Relaxed structures from a DFT study of these cases, among others:
- the reaction Al(acac)2* + F* + Hacac(g) → Al(acac)3* + HF(g) at a top Al atom (originally bonded to 5 F) on α-AlF3(01-12) at its fivefold site
- a top Al atom (originally bonded to 5 F) carrying 3 acac (the surface has 3 F fewer) on α-AlF3(01-12) at its fivefold site
- the vacancy left by removing a top Al atom (originally bonded to 5 F) and 3 F on α-AlF3(01-12) at its fivefold site
- the reaction Al* + 3 F* + 3 Hacac(g) → Al vacancy + Al(acac)3(g) + 3 HF(g) at a top Al atom (originally bonded to 5 F) on α-AlF3(01-12) at its fivefold site
- the reaction Al* + 3 F* → Al vacancy + AlF3(g) at a top Al atom (originally bonded to 5 F) on α-AlF3(01-12) at its fivefold site
- the reaction Al(acac)3* → Al vacancy + Al(acac)3(g) at a top Al atom (originally bonded to 5 F) on α-AlF3(01-12) at its fivefold site
- a top Al atom (originally bonded to 5 F) carrying 2 acac (the surface has 2 F fewer) on α-AlF3(01-12) at its fivefold site
- the reaction Al* + 3 F* + 3 Sn(acac)2(g) → Al vacancy + Al(acac)3(g) + 3 SnF(acac)(g) at a top Al atom (originally bonded to 5 F) on α-AlF3(01-12) at its fivefold site

They can include metastable forms and reference structures, such as a clean host or a free molecule. Learned potentials proposed many of the starting structures, and made any amorphous part.

A slab (Al48C15F141H21O6), relaxed in r2SCAN+rVV10 with the first 56 atoms held:
231
Lattice="13.872 0 0 0.5614 13.8607 0 0 0 30" pbc="T T F"
F 6.68 0.451 6
F 13.616 0.451 6.001
F 3.353 3.916 6
F 10.285 3.914 6.001
F 6.958 7.379 6.001
F 13.898 7.383 6
F 3.633 10.847 6
F 10.57 10.849 6
F 1.965 0.369 7.363
F 8.901 0.369 7.363
F 3.991 1.794 7.396
F 10.927 1.794 7.397
F 5.574 3.834 7.363
F 12.509 3.834 7.362
F 0.663 5.26 7.395
F 7.6 5.259 7.396
F 2.246 7.3 7.363
F 9.181 7.299 7.362
F 4.272 8.725 7.396
F 11.207 8.725 7.395
F 5.854 10.765 7.363
F 12.791 10.765 7.363
F 0.944 12.19 7.396
F 7.88 12.19 7.396
Al 0.153 0.141 7.579
Al 7.089 0.141 7.579
Al 3.762 3.606 7.579
Al 10.697 3.606 7.58
Al 0.434 7.072 7.579
Al 7.37 7.071 7.579
Al 4.042 10.536 7.579
Al 10.978 10.537 7.579
Al 3.605 0.18 7.966
Al 10.541 0.18 7.967
Al 0.277 3.646 7.966
Al 7.214 3.645 7.967
Al 3.886 7.111 7.966
Al 10.822 7.111 7.965
Al 0.559 10.576 7.966
Al 7.494 10.576 7.966
F 6.93 1.913 8.076
F 13.866 1.913 8.076
F 2.002 3.298 8.083
F 8.938 3.297 8.086
F 3.603 5.378 8.076
F 10.539 5.378 8.075
F 5.611 6.763 8.085
F 12.546 6.763 8.082
F 7.211 8.843 8.075
F 14.147 8.843 8.077
F 2.283 10.227 8.084
F 9.219 10.228 8.083
F 3.883 12.308 8.076
F 10.819 12.308 8.077
F 5.891 13.693 8.084
F 12.827 13.693 8.084
F 4.106 3.331 9.431
F 11.068 3.355 9.449
F 0.826 6.811 9.425
F 4.418 10.269 9.429
F 11.375 10.265 9.407
F 1.104 13.748 9.437
F 8.026 13.704 9.407
F 7.722 6.82 9.461
F 3.294 0.607 9.62
F 10.224 0.597 9.61
F 6.824 4.088 9.582
F 13.9 4.064 9.633
F 3.594 7.548 9.617
F 10.517 7.566 9.602
F 7.165 10.978 9.617
F 14.131 11.002 9.622
F 9.025 4.048 10.736
F 7.592 1.986 10.811
F 11.253 5.506 10.812
F 9.341 10.984 10.845
F 11.498 12.412 10.837
F 5.46 0.581 10.879
F 12.409 0.597 10.888
F 4.276 5.476 10.863
F 5.748 7.519 10.948
F 12.703 7.565 10.875
F 7.871 8.932 10.943
F 0.967 8.957 10.908
F 2.417 10.999 10.901
F 4.552 12.408 10.891
F 0.683 2.027 10.955
F 2.132 4.05 11.049
Al 7.222 0.257 11.113
Al 3.903 3.736 11.141
Al 0.56 7.212 11.139
Al 4.167 10.667 11.142
Al 11.099 10.674 11.11
Al 0.274 0.288 11.154
Al 7.375 3.729 11.249
Al 7.508 7.183 11.228
Al 3.749 0.277 11.345
Al 10.683 0.292 11.342
Al 10.771 3.781 11.252
Al 4.034 7.209 11.344
Al 10.975 7.189 11.324
Al 7.637 10.663 11.342
Al 0.365 3.755 11.4
Al 0.699 10.683 11.359
F 3.518 2.039 11.646
F 10.404 2.019 11.605
F 5.626 3.384 11.577
F 12.522 3.423 11.615
F 7.103 5.461 11.624
F 14.042 5.525 11.638
F 2.284 6.882 11.6
F 9.232 6.872 11.597
F 3.776 8.975 11.631
F 10.723 8.98 11.591
F 5.876 10.359 11.632
F 12.822 10.371 11.626
F 7.379 12.428 11.603
F 14.337 12.445 11.637
F 2.561 13.824 11.631
F 9.484 13.792 11.605
F 10.359 4.28 12.818
F 10.777 11.185 12.829
F 6.92 0.72 12.86
F 13.853 0.739 12.917
F 3.783 4.238 12.897
F 0.318 7.662 12.903
F 3.858 11.139 12.897
F 7.741 3.334 12.969
F 11.427 6.953 13.024
F 7.232 7.574 12.982
F 11.634 13.779 13.038
F 4.383 6.94 13.078
F 1.097 10.419 13.099
F 8.041 10.432 13.061
F 4.712 13.847 13.076
F 0.625 3.525 13.198
F 11.529 9.131 14.23
F 7.82 5.492 14.293
F 9.379 7.585 14.265
F 2.155 0.657 14.433
F 11.301 2.026 14.411
F 4.403 2.131 14.357
F 8.184 12.518 14.412
Al 0.398 0.421 14.548
Al 7.334 0.385 14.496
F 9.063 0.629 14.527
Al 4.098 3.852 14.531
F 2.43 7.556 14.462
F 4.547 9.086 14.496
Al 4.284 10.832 14.533
Al 11.219 10.842 14.451
F 6.019 11.06 14.456
F 12.977 11.054 14.473
F 1.293 12.543 14.463
F 0.95 5.6 14.597
Al 0.688 7.358 14.558
Al 7.663 3.775 14.66
Al 7.684 7.259 14.733
Al 10.88 0.464 14.841
Al 11.084 7.411 14.779
Al 3.925 0.404 14.883
F 2.438 3.469 14.94
F 5.85 4.073 14.854
Al 4.191 7.316 14.891
Al 0.863 10.811 14.925
Al 7.808 10.765 14.878
Al 0.612 3.822 15.021
F 5.714 0.051 15.107
F 7.149 2.042 15.074
F 3.861 5.485 15.135
F 5.925 6.982 15.063
F 12.911 7.137 15.059
F 7.455 9.022 15.065
F 2.666 10.511 15.148
F 9.619 10.482 15.083
F 11.095 12.471 15.084
F 12.689 0.012 15.173
F 12.776 4.191 15.232
F 10.897 5.685 15.223
F 0.597 9.012 15.18
F 4.15 12.48 15.17
F 0.322 2.033 15.281
F 8.902 3.654 15.743
F 10.848 8.03 16.342
O 8.152 6.822 16.433
F 3.668 0.914 16.463
F 3.906 7.628 16.531
F 0.577 11.198 16.539
F 7.568 11.177 16.494
O 10.611 0.67 16.621
Al 11.561 4.717 16.553
O 0.956 4.12 16.799
O 11.745 3.094 17.292
C 1.626 5.038 17.38
O 12.705 5.799 17.41
H 5.995 8.016 17.426
H 3.33 3.745 17.494
O 10.123 5.198 17.532
H 12.428 12.128 17.461
C 1.125 6.331 17.6
C 7.944 7.163 17.643
H 12.383 8.34 17.621
H 7.3 9.187 17.569
C 11.172 0.254 17.686
C 13.629 6.633 17.68
H 10.678 12.256 17.723
H 3.678 5.503 17.761
C 2.975 4.684 17.922
C 6.935 8.225 17.941
H 1.819 7.07 17.978
C 11.647 12.656 18.021
C 13.213 7.961 18.22
C 12.201 2.443 18.285
H 14.036 8.671 18.253
C 11.893 1.101 18.531
C 9.695 5.67 18.626
C 8.638 6.577 18.712
H 0.306 2.809 18.949
H 2.889 4.538 19.004
H 6.751 8.313 19.01
H 11.822 12.474 19.08
C 13.164 3.107 19.231
H 13.104 4.189 19.165
H 12.825 7.813 19.234
H 12.328 0.66 19.417
H 8.361 6.907 19.703
H 10.405 4.133 19.919
C 10.374 5.224 19.891
H 11.408 5.578 19.878
H 12.994 2.777 20.255
H 9.881 5.599 20.785

A slab (Al48C15F141H21O6), relaxed in r2SCAN+rVV10 with the first 56 atoms held:
231
Lattice="13.872 0 0 0.5614 13.8607 0 0 0 30" pbc="T T F"
F 6.68 0.451 6
F 13.616 0.451 6.001
F 3.353 3.916 6
F 10.285 3.914 6.001
F 6.958 7.379 6.001
F 13.898 7.383 6
F 3.633 10.847 6
F 10.57 10.849 6
F 1.965 0.369 7.363
F 8.901 0.369 7.363
F 3.991 1.794 7.396
F 10.927 1.794 7.397
F 5.574 3.834 7.363
F 12.509 3.834 7.362
F 0.663 5.26 7.395
F 7.6 5.259 7.396
F 2.246 7.3 7.363
F 9.181 7.299 7.362
F 4.272 8.725 7.396
F 11.207 8.725 7.395
F 5.854 10.765 7.363
F 12.791 10.765 7.363
F 0.944 12.19 7.396
F 7.88 12.19 7.396
Al 0.153 0.141 7.579
Al 7.089 0.141 7.579
Al 3.762 3.606 7.579
Al 10.697 3.606 7.58
Al 0.434 7.072 7.579
Al 7.37 7.071 7.579
Al 4.042 10.536 7.579
Al 10.978 10.537 7.579
Al 3.605 0.18 7.966
Al 10.541 0.18 7.967
Al 0.277 3.646 7.966
Al 7.214 3.645 7.967
Al 3.886 7.111 7.966
Al 10.822 7.111 7.965
Al 0.559 10.576 7.966
Al 7.494 10.576 7.966
F 6.93 1.913 8.076
F 13.866 1.913 8.076
F 2.002 3.298 8.083
F 8.938 3.297 8.086
F 3.603 5.378 8.076
F 10.539 5.378 8.075
F 5.611 6.763 8.085
F 12.546 6.763 8.082
F 7.211 8.843 8.075
F 14.147 8.843 8.077
F 2.283 10.227 8.084
F 9.219 10.228 8.083
F 3.883 12.308 8.076
F 10.819 12.308 8.077
F 5.891 13.693 8.084
F 12.827 13.693 8.084
F 4.109 3.335 9.428
F 11.058 3.344 9.442
F 0.824 6.812 9.418
F 4.413 10.269 9.431
F 11.376 10.264 9.411
F 1.116 13.733 9.421
F 7.723 6.821 9.451
F 8.009 13.734 9.465
F 3.316 0.595 9.627
F 10.196 0.645 9.583
F 6.87 4.036 9.611
F 13.879 4.075 9.617
F 3.59 7.539 9.621
F 10.506 7.598 9.592
F 7.176 10.976 9.619
F 14.124 11.001 9.622
F 12.418 0.605 10.818
F 9.043 4.038 10.812
F 11.262 5.519 10.755
F 11.516 12.424 10.801
F 0.695 2.018 10.935
F 7.598 1.972 10.921
F 4.26 5.479 10.88
F 12.694 7.578 10.854
F 7.882 8.925 10.917
F 0.951 8.959 10.911
F 2.409 10.997 10.912
F 9.355 10.981 10.861
F 4.551 12.401 10.9
F 5.471 0.576 10.98
F 2.112 4.054 10.964
F 5.74 7.527 10.956
Al 0.285 0.286 11.126
Al 3.885 3.734 11.144
Al 0.553 7.21 11.124
Al 4.169 10.661 11.146
Al 11.099 10.686 11.108
Al 7.233 0.25 11.235
Al 10.689 0.308 11.248
Al 10.795 3.794 11.224
Al 7.501 7.179 11.217
Al 7.367 3.721 11.338
Al 10.971 7.191 11.289
Al 7.638 10.647 11.344
Al 3.752 0.273 11.364
Al 0.376 3.757 11.372
Al 4.027 7.202 11.36
Al 0.695 10.685 11.356
F 3.489 2.032 11.634
F 10.446 2.013 11.641
F 5.591 3.406 11.6
F 12.541 3.385 11.552
F 7.093 5.478 11.598
F 14.024 5.529 11.619
F 2.263 6.892 11.608
F 9.242 6.868 11.583
F 3.765 8.971 11.63
F 10.728 8.989 11.613
F 5.878 10.341 11.63
F 12.81 10.387 11.633
F 7.398 12.395 11.624
F 14.321 12.449 11.627
F 2.549 13.811 11.624
F 9.545 13.766 11.61
F 10.563 4.309 12.814
F 10.804 11.288 12.848
F 13.821 0.725 12.896
F 3.601 4.212 12.876
F 14.135 7.658 12.89
F 3.859 11.121 12.898
F 7.018 0.6 13.004
F 7.738 3.406 13.026
F 11.456 6.926 13.003
F 7.254 7.595 12.965
F 11.794 13.827 12.957
F 4.351 6.923 13.097
F 1.049 10.414 13.105
F 8.063 10.37 13.054
F 4.65 13.836 13.093
F 0.603 3.535 13.158
F 11.616 9.205 14.088
F 7.832 5.515 14.23
F 9.458 7.529 14.209
F 9.193 0.596 14.321
F 4.255 2.114 14.45
F 8.206 12.434 14.4
Al 0.395 0.394 14.521
F 2.121 0.627 14.467
Al 3.99 3.858 14.512
F 5.721 4.071 14.49
Al 0.634 7.338 14.533
F 2.37 7.53 14.498
F 4.526 9.051 14.467
Al 4.28 10.786 14.532
Al 11.226 10.884 14.461
F 6.021 11.002 14.478
F 12.953 11.139 14.51
F 1.247 12.527 14.459
Al 10.876 0.31 14.62
F 0.841 5.596 14.634
Al 7.693 7.214 14.703
Al 11.148 7.589 14.653
Al 7.411 0.332 14.776
Al 7.61 3.836 14.835
Al 3.909 0.372 14.904
Al 4.185 7.28 14.93
Al 7.814 10.729 14.866
Al 0.858 10.783 14.935
F 11.19 1.942 15.027
F 7.228 2.081 15.029
F 2.312 3.511 14.984
F 9.42 3.648 14.983
Al 0.417 3.84 14.993
F 12.534 4.08 14.971
F 12.829 7.033 15.045
F 5.656 0.045 15.085
F 12.611 0.006 15.123
F 5.941 6.989 15.085
F 7.536 8.97 15.053
F 2.637 10.461 15.117
F 9.68 10.452 15.087
F 0.218 2.003 15.192
F 3.814 5.484 15.172
F 0.48 8.988 15.154
F 4.127 12.424 15.168
F 11.078 12.531 15.206
Al 10.807 3.423 16.109
F 10.944 8.087 16.234
O 8.354 6.774 16.321
O 7.939 0.117 16.489
F 3.598 0.774 16.518
F 7.343 4.179 16.469
F 3.896 7.671 16.538
F 7.602 11.015 16.511
F 0.584 11.187 16.537
O 10.587 5.12 16.707
O 0.676 4.12 16.767
O 9.654 2.295 17.06
O 12.189 2.937 17.213
C 8.512 7.077 17.536
H 3.11 2.82 17.628
H 5.398 0.062 17.656
C 7.492 0.357 17.666
C 1.081 3.36 17.717
H 11.528 0.438 17.762
C 10.66 5.822 17.792
H 7.658 9.004 17.752
H 6.899 12.445 17.822
H 6.511 7.683 17.902
C 12.822 2.131 17.96
H 2.837 4.549 17.956
H 12.672 6.379 17.959
C 6.842 13.486 18.135
C 9.025 2.269 18.169
C 2.491 3.541 18.178
C 7.522 8 18.168
C 0.292 2.358 18.29
C 9.63 6.626 18.263
C 12.108 0.944 18.536
C 8.08 1.297 18.512
C 11.953 5.797 18.544
H 12.36 4.789 18.614
H 8.75 4.255 18.792
H 12.797 0.238 18.994
H 0.757 1.707 19.017
H 2.609 3.316 19.237
C 9.267 3.364 19.156
H 10.329 3.604 19.221
H 9.776 7.072 19.236
H 7.629 8.045 19.25
H 6.718 13.568 19.213
H 11.384 1.275 19.286
H 7.641 1.392 19.495
H 11.865 6.251 19.528
H 8.885 3.116 20.144

A slab (Al48C15F141H21O6), relaxed in r2SCAN+rVV10 with the first 56 atoms held:
231
Lattice="13.872 0 0 0.5614 13.8607 0 0 0 30" pbc="T T F"
F 6.68 0.451 6
F 13.616 0.451 6.001
F 3.353 3.916 6
F 10.285 3.914 6.001
F 6.958 7.379 6.001
F 13.898 7.383 6
F 3.633 10.847 6
F 10.57 10.849 6
F 1.965 0.369 7.363
F 8.901 0.369 7.363
F 3.991 1.794 7.396
F 10.927 1.794 7.397
F 5.574 3.834 7.363
F 12.509 3.834 7.362
F 0.663 5.26 7.395
F 7.6 5.259 7.396
F 2.246 7.3 7.363
F 9.181 7.299 7.362
F 4.272 8.725 7.396
F 11.207 8.725 7.395
F 5.854 10.765 7.363
F 12.791 10.765 7.363
F 0.944 12.19 7.396
F 7.88 12.19 7.396
Al 0.153 0.141 7.579
Al 7.089 0.141 7.579
Al 3.762 3.606 7.579
Al 10.697 3.606 7.58
Al 0.434 7.072 7.579
Al 7.37 7.071 7.579
Al 4.042 10.536 7.579
Al 10.978 10.537 7.579
Al 3.605 0.18 7.966
Al 10.541 0.18 7.967
Al 0.277 3.646 7.966
Al 7.214 3.645 7.967
Al 3.886 7.111 7.966
Al 10.822 7.111 7.965
Al 0.559 10.576 7.966
Al 7.494 10.576 7.966
F 6.93 1.913 8.076
F 13.866 1.913 8.076
F 2.002 3.298 8.083
F 8.938 3.297 8.086
F 3.603 5.378 8.076
F 10.539 5.378 8.075
F 5.611 6.763 8.085
F 12.546 6.763 8.082
F 7.211 8.843 8.075
F 14.147 8.843 8.077
F 2.283 10.227 8.084
F 9.219 10.228 8.083
F 3.883 12.308 8.076
F 10.819 12.308 8.077
F 5.891 13.693 8.084
F 12.827 13.693 8.084
F 4.121 3.333 9.438
F 11.067 3.355 9.45
F 4.425 10.27 9.423
F 11.37 10.272 9.412
F 1.103 13.736 9.423
F 8.023 13.711 9.41
F 0.805 6.829 9.47
F 7.726 6.82 9.459
F 3.29 0.611 9.618
F 10.218 0.594 9.61
F 6.817 4.077 9.59
F 13.852 4.101 9.6
F 3.609 7.537 9.619
F 10.544 7.565 9.609
F 7.167 10.981 9.617
F 14.122 10.995 9.618
F 7.571 1.994 10.824
F 9.023 4.049 10.754
F 11.261 5.502 10.817
F 9.339 10.99 10.848
F 5.452 0.59 10.886
F 12.399 0.599 10.88
F 0.675 2.023 10.871
F 4.287 5.462 10.903
F 5.76 7.523 10.947
F 7.877 8.938 10.94
F 2.416 11.003 10.868
F 4.552 12.418 10.887
F 11.489 12.418 10.861
F 2.128 4.047 10.963
F 12.715 7.561 10.955
F 0.967 8.953 10.954
Al 0.266 0.286 11.129
Al 7.214 0.259 11.114
Al 4.163 10.669 11.132
Al 11.095 10.672 11.118
Al 3.891 3.736 11.152
Al 10.775 3.784 11.249
Al 0.574 7.211 11.24
Al 7.518 7.189 11.227
Al 3.742 0.281 11.346
Al 10.674 0.296 11.345
Al 7.365 3.737 11.261
Al 0.367 3.753 11.301
Al 4.044 7.21 11.348
Al 10.985 7.189 11.342
Al 0.697 10.684 11.345
Al 7.635 10.665 11.345
F 3.502 2.043 11.643
F 10.405 2.024 11.602
F 5.606 3.411 11.634
F 12.539 3.41 11.608
F 7.103 5.468 11.626
F 2.311 6.86 11.6
F 9.238 6.865 11.586
F 3.781 8.977 11.626
F 10.719 8.98 11.602
F 5.873 10.364 11.627
F 12.817 10.38 11.623
F 7.373 12.432 11.601
F 14.329 12.456 11.614
F 2.55 13.836 11.628
F 9.477 13.804 11.61
F 14.054 5.49 11.652
F 10.399 4.262 12.828
F 10.76 11.174 12.838
F 6.915 0.714 12.863
F 13.844 0.775 12.886
F 3.853 11.164 12.871
F 7.746 3.341 12.979
F 3.628 4.185 12.951
F 11.388 6.938 13.044
F 0.404 7.583 13.013
F 7.278 7.587 12.983
F 4.132 0.029 13.089
F 0.718 3.428 13.073
F 4.428 6.912 13.062
F 8.034 10.444 13.068
F 1.121 10.465 13.059
F 11.613 13.827 13.061
F 7.819 5.488 14.29
F 9.412 7.545 14.344
F 11.519 9.129 14.32
F 2.134 0.684 14.448
F 2.488 7.611 14.404
F 4.586 9.107 14.413
F 12.959 11.118 14.398
F 8.176 12.531 14.429
F 1.294 12.568 14.38
Al 0.386 0.426 14.512
Al 7.31 0.389 14.504
F 11.291 2.056 14.498
F 4.269 2.172 14.46
F 1.014 5.525 14.475
Al 4.283 10.833 14.5
Al 11.213 10.843 14.46
F 6.017 11.089 14.453
F 9.039 0.661 14.596
Al 4.015 3.898 14.599
Al 7.581 3.787 14.663
Al 7.7 7.267 14.742
Al 0.629 3.827 14.766
F 5.783 4.095 14.82
Al 0.76 7.343 14.806
Al 11.136 7.357 14.824
Al 3.895 0.393 14.912
Al 10.862 0.474 14.87
Al 4.207 7.348 14.853
Al 0.845 10.841 14.856
Al 7.798 10.77 14.893
F 7.068 2.049 15.036
F 5.945 6.974 15.029
F 12.901 7.069 15.001
F 5.683 0.06 15.11
F 7.456 9.027 15.07
F 0.521 9.107 15.075
F 2.663 10.513 15.107
F 9.608 10.502 15.1
F 4.124 12.476 15.147
F 11.083 12.485 15.089
F 12.696 0.039 15.171
F 0.315 2.088 15.194
F 2.343 3.566 15.248
F 3.833 5.528 15.166
F 10.968 5.567 15.251
F 13.069 4.241 15.598
F 8.705 3.655 15.866
O 8.131 6.834 16.45
F 10.926 7.888 16.422
F 3.623 0.828 16.51
F 4.026 7.718 16.486
F 7.541 11.177 16.506
F 0.581 11.297 16.462
O 1.06 7.071 16.587
O 10.63 0.626 16.672
Al 11.508 4.735 16.697
H 2.286 9.316 17.076
O 11.661 3.067 17.33
H 12.556 12.091 17.426
H 5.803 7.845 17.5
O 10.007 5.15 17.552
O 12.641 5.792 17.568
C 7.676 6.832 17.637
C 0.907 7.784 17.639
C 11.292 0.209 17.677
H 7.188 8.883 17.79
H 10.816 12.206 17.769
C 1.923 8.825 17.972
C 11.795 12.614 18.02
C 6.744 7.919 18.053
C 12.317 2.412 18.207
C 12.107 1.053 18.442
H 13.991 3.727 18.394
C 9.063 4.904 18.364
C 12.646 6.746 18.426
H 2.789 8.324 18.412
H 9.169 2.807 18.49
C 8.011 5.803 18.537
C 13.71 7.632 18.531
H 1.529 9.558 18.67
H 10.634 7.253 18.759
C 13.329 3.146 19.037
H 6.536 7.886 19.121
H 12.024 12.436 19.07
C 9.144 3.653 19.182
H 12.664 0.602 19.251
H 13.667 8.34 19.345
H 7.395 5.697 19.42
C 11.486 6.912 19.352
H 13.915 2.471 19.656
H 10.079 3.624 19.748
H 12.82 3.87 19.679
H 11.207 5.958 19.804
H 8.302 3.548 19.863
H 11.7 7.639 20.131

A slab (Al48C15F141H21O6), relaxed in r2SCAN+rVV10 with the first 56 atoms held:
231
Lattice="13.872 0 0 0.5614 13.8607 0 0 0 30" pbc="T T F"
F 6.68 0.451 6
F 13.616 0.451 6.001
F 3.353 3.916 6
F 10.285 3.914 6.001
F 6.958 7.379 6.001
F 13.898 7.383 6
F 3.633 10.847 6
F 10.57 10.849 6
F 1.965 0.369 7.363
F 8.901 0.369 7.363
F 3.991 1.794 7.396
F 10.927 1.794 7.397
F 5.574 3.834 7.363
F 12.509 3.834 7.362
F 0.663 5.26 7.395
F 7.6 5.259 7.396
F 2.246 7.3 7.363
F 9.181 7.299 7.362
F 4.272 8.725 7.396
F 11.207 8.725 7.395
F 5.854 10.765 7.363
F 12.791 10.765 7.363
F 0.944 12.19 7.396
F 7.88 12.19 7.396
Al 0.153 0.141 7.579
Al 7.089 0.141 7.579
Al 3.762 3.606 7.579
Al 10.697 3.606 7.58
Al 0.434 7.072 7.579
Al 7.37 7.071 7.579
Al 4.042 10.536 7.579
Al 10.978 10.537 7.579
Al 3.605 0.18 7.966
Al 10.541 0.18 7.967
Al 0.277 3.646 7.966
Al 7.214 3.645 7.967
Al 3.886 7.111 7.966
Al 10.822 7.111 7.965
Al 0.559 10.576 7.966
Al 7.494 10.576 7.966
F 6.93 1.913 8.076
F 13.866 1.913 8.076
F 2.002 3.298 8.083
F 8.938 3.297 8.086
F 3.603 5.378 8.076
F 10.539 5.378 8.075
F 5.611 6.763 8.085
F 12.546 6.763 8.082
F 7.211 8.843 8.075
F 14.147 8.843 8.077
F 2.283 10.227 8.084
F 9.219 10.228 8.083
F 3.883 12.308 8.076
F 10.819 12.308 8.077
F 5.891 13.693 8.084
F 12.827 13.693 8.084
F 11.07 3.356 9.443
F 0.824 6.799 9.408
F 7.753 6.795 9.408
F 4.423 10.256 9.415
F 11.364 10.273 9.421
F 8.019 13.735 9.449
F 4.104 3.374 9.496
F 1.067 13.763 9.472
F 3.312 0.604 9.617
F 10.249 0.59 9.618
F 6.851 4.079 9.596
F 13.893 4.068 9.62
F 3.562 7.509 9.62
F 10.468 7.605 9.579
F 7.176 10.994 9.614
F 14.107 10.998 9.614
F 9.05 4.096 10.759
F 11.232 5.523 10.761
F 5.731 7.518 10.846
F 12.673 7.56 10.822
F 5.473 0.583 10.928
F 7.614 2.002 10.887
F 0.948 8.946 10.86
F 7.879 8.939 10.868
F 2.406 10.986 10.873
F 9.35 10.969 10.878
F 4.57 12.392 10.854
F 12.405 0.604 10.958
F 0.68 2.016 10.992
F 2.133 4.066 11.047
F 4.267 5.472 10.98
F 11.5 12.412 10.951
Al 0.548 7.211 11.106
Al 7.481 7.196 11.109
Al 4.161 10.67 11.124
Al 11.103 10.668 11.124
Al 0.28 0.272 11.244
Al 7.221 0.267 11.199
Al 10.79 3.798 11.232
Al 10.951 7.196 11.247
Al 3.75 0.264 11.347
Al 3.901 3.726 11.283
Al 7.384 3.745 11.276
Al 0.696 10.671 11.341
Al 7.626 10.666 11.339
Al 10.678 0.324 11.35
Al 0.39 3.755 11.355
Al 4.019 7.208 11.352
F 3.506 2.012 11.647
F 10.394 2.06 11.608
F 5.656 3.408 11.644
F 12.537 3.429 11.583
F 7.112 5.507 11.609
F 14.014 5.534 11.598
F 2.255 6.905 11.625
F 9.207 6.895 11.581
F 3.77 8.976 11.596
F 10.729 8.953 11.62
F 5.876 10.337 11.619
F 12.81 10.335 11.617
F 7.393 12.409 11.628
F 14.312 12.409 11.639
F 2.567 13.776 11.602
F 9.509 13.788 11.61
F 10.518 4.314 12.84
F 7.146 7.675 12.841
F 14.08 7.68 12.849
F 10.759 11.047 12.886
F 3.836 11.131 12.866
F 0.034 0.646 13.013
F 6.985 0.665 12.95
F 7.944 3.497 12.963
F 11.396 6.907 12.976
F 4.675 13.785 13.047
F 11.062 0.121 13.095
F 0.654 3.573 13.132
F 3.691 4.119 13.052
F 4.434 7.008 13.066
F 1.065 10.327 13.066
F 8.016 10.364 13.072
F 9.356 7.71 14.191
F 4.329 2.101 14.33
F 5.912 4.31 14.299
F 2.147 0.647 14.404
F 9.094 0.741 14.388
F 0.991 5.618 14.43
F 2.39 7.627 14.402
F 4.555 9.099 14.423
F 5.999 11.039 14.442
F 12.896 10.97 14.414
F 1.159 12.448 14.368
F 8.209 12.502 14.393
F 7.965 5.674 14.512
Al 0.663 7.335 14.471
Al 7.606 7.388 14.464
Al 4.238 10.826 14.509
Al 11.167 10.797 14.52
Al 7.566 3.847 14.633
Al 11.086 7.302 14.643
Al 7.329 0.412 14.709
F 11.458 9.036 14.723
Al 0.416 0.35 14.786
Al 3.892 0.424 14.846
Al 4.201 3.838 14.836
Al 10.774 0.381 14.879
F 7.029 2.169 14.926
Al 0.758 3.815 14.892
Al 4.168 7.341 14.89
Al 0.824 10.763 14.878
Al 7.759 10.819 14.871
F 12.851 6.975 15.007
F 6.195 13.855 15.005
F 12.515 0.073 15.063
F 0.2 2.134 15.056
F 3.843 5.607 15.064
F 5.997 7.061 15.095
F 0.471 8.946 15.135
F 2.612 10.455 15.113
F 9.567 10.467 15.139
F 11.016 12.441 15.075
F 11.049 2.162 15.249
F 2.422 3.535 15.216
F 7.503 8.997 15.151
F 4.092 12.438 15.152
F 8.722 3.73 15.831
F 10.526 6.559 16.004
F 13.8 4.34 16.232
F 4.789 3.609 16.401
O 7.743 0.264 16.476
F 3.684 0.769 16.482
F 3.893 7.787 16.483
F 0.459 11.07 16.495
F 7.506 11.159 16.502
O 1.29 13.855 16.523
O 10.442 0.459 16.72
Al 10.933 2.317 17.039
O 11.281 4.071 17.297
H 12.687 12.391 17.393
O 12.537 1.745 17.578
C 8.337 13.548 17.581
C 1.109 0.116 17.718
H 3.494 12.921 17.663
C 10.811 13.375 17.653
H 12.324 6.257 17.76
H 5.71 0.101 17.917
O 9.506 2.339 18.14
C 10.747 4.877 18.127
H 2.077 11.952 18.075
C 9.569 13.04 18.101
C 12.044 12.753 18.202
C 2.572 12.911 18.245
H 6.886 2.956 18.328
C 13.465 1.981 18.442
H 6.821 12.327 18.355
C 7.081 13.388 18.367
C 11.522 6.105 18.476
H 10.875 6.98 18.516
C 0.708 1.169 18.57
C 8.923 3.366 18.67
H 12.641 13.501 18.73
H 13.417 4.045 18.788
C 9.526 4.609 18.76
H 11.81 11.933 18.878
H 9.506 12.35 18.932
C 7.55 3.118 19.186
H 9.045 5.391 19.33
H 2.797 13.04 19.301
C 13.288 3.134 19.377
H 7.238 13.679 19.407
H 1.313 1.318 19.453
H 11.95 5.965 19.474
H 7.533 2.206 19.785
H 12.278 3.149 19.797
H 7.166 3.955 19.763
H 0.149 3.122 20.179
